Relaxed surfaces of Cd3ReO6 (P21/c)

Miller indices refer to the conventional cell with roughly a = 5.4 Å, b = 5.6 Å, c = 9.6 Å, beta = 124.4°. A slab's termination, or an adsorbate's site, needn't be the most stable one. Unless it was free, the lattice is the bulk crystal's, which may come from another functional.

A (11-1) slab with O2H added as an adsorbate (Cd24HO50Re8, net moment 1 μB), relaxed in r2SCAN with the first 48 atoms held:
83
Lattice="0.2322 11.227 0 -11.2711 0 0 0 0 22.7491" pbc="T T F"
Cd -7.914 4.824 6.232
Cd -2.163 10.437 6.232
O -6.064 0.278 6.389
Cd -6.125 2.765 6.414
O -0.312 5.891 6.389
Cd -0.374 8.378 6.414
O -5.18 4.865 6.576
O -10.7 10.478 6.576
O -1.529 0.901 7.574
O -10.185 1.634 7.645
O -7.048 6.515 7.574
O -4.434 7.248 7.645
O -9.558 4.792 7.747
O -3.806 10.405 7.748
O -4.721 1.906 7.817
O -10.241 7.52 7.817
Re -11.106 0.208 8.058
Re 0.052 5.545 8.057
Re -5.354 5.821 8.058
Re -5.467 11.158 8.057
Cd -2.769 2.839 8.193
Cd -8.288 8.452 8.194
Cd -8.421 2.773 8.335
Cd -2.67 8.387 8.335
O -0.795 3.996 8.379
O -6.315 9.61 8.379
O -7.073 0.97 8.76
O -6.715 4.193 8.777
O -3.954 4.77 8.777
O -1.322 6.583 8.761
O -0.964 9.806 8.777
O -9.474 10.383 8.777
Cd -5.445 2.704 9.838
Cd -8.156 5.587 9.774
Cd -10.965 8.318 9.838
Cd -2.404 11.2 9.774
O -4.872 0.218 9.854
O -0.154 0.743 9.886
O -10.392 5.831 9.854
O -5.673 6.357 9.887
Cd -8.603 0.184 10.411
O -2.624 2.144 10.363
O -9.176 2.67 10.395
Cd -2.852 5.797 10.411
O -8.143 7.758 10.363
O -3.425 8.284 10.395
Cd -0.142 2.915 10.475
Cd -5.661 8.528 10.475
O -7.025 1.892 11.525
O -4.358 3.728 11.454
O -1.589 4.303 11.47
O -1.188 7.556 11.47
O -7.094 9.941 11.491
O -9.821 9.338 11.603
Cd -5.588 0.054 11.929
O -7.516 4.502 11.876
Cd -11.149 5.759 11.916
O -1.786 10.127 11.864
Cd -0.104 0.019 12.038
Cd -5.489 5.607 12.035
Re -2.934 2.699 12.193
Re -8.375 2.972 12.178
Re -8.412 8.264 12.204
Re -2.607 8.552 12.196
O -9.479 1.007 12.37
O -3.533 6.6 12.431
O -10.044 3.749 12.458
O -6.706 7.455 12.514
O -4.253 9.28 12.543
O -3.872 1.286 12.653
O -1.268 2.001 12.698
O -9.381 6.898 12.688
Cd -8.198 0.118 13.749
O -3.136 3.684 13.651
O -8.215 9.154 13.783
O -8.091 2.597 13.855
Cd -2.147 5.761 13.875
O -2.192 8.204 13.858
Cd -0.361 3.696 14.02
Cd -5.756 8.677 14.147
O -5.888 10.997 14.199
H -4.716 0.986 14.537
O -5.396 0.618 15.128
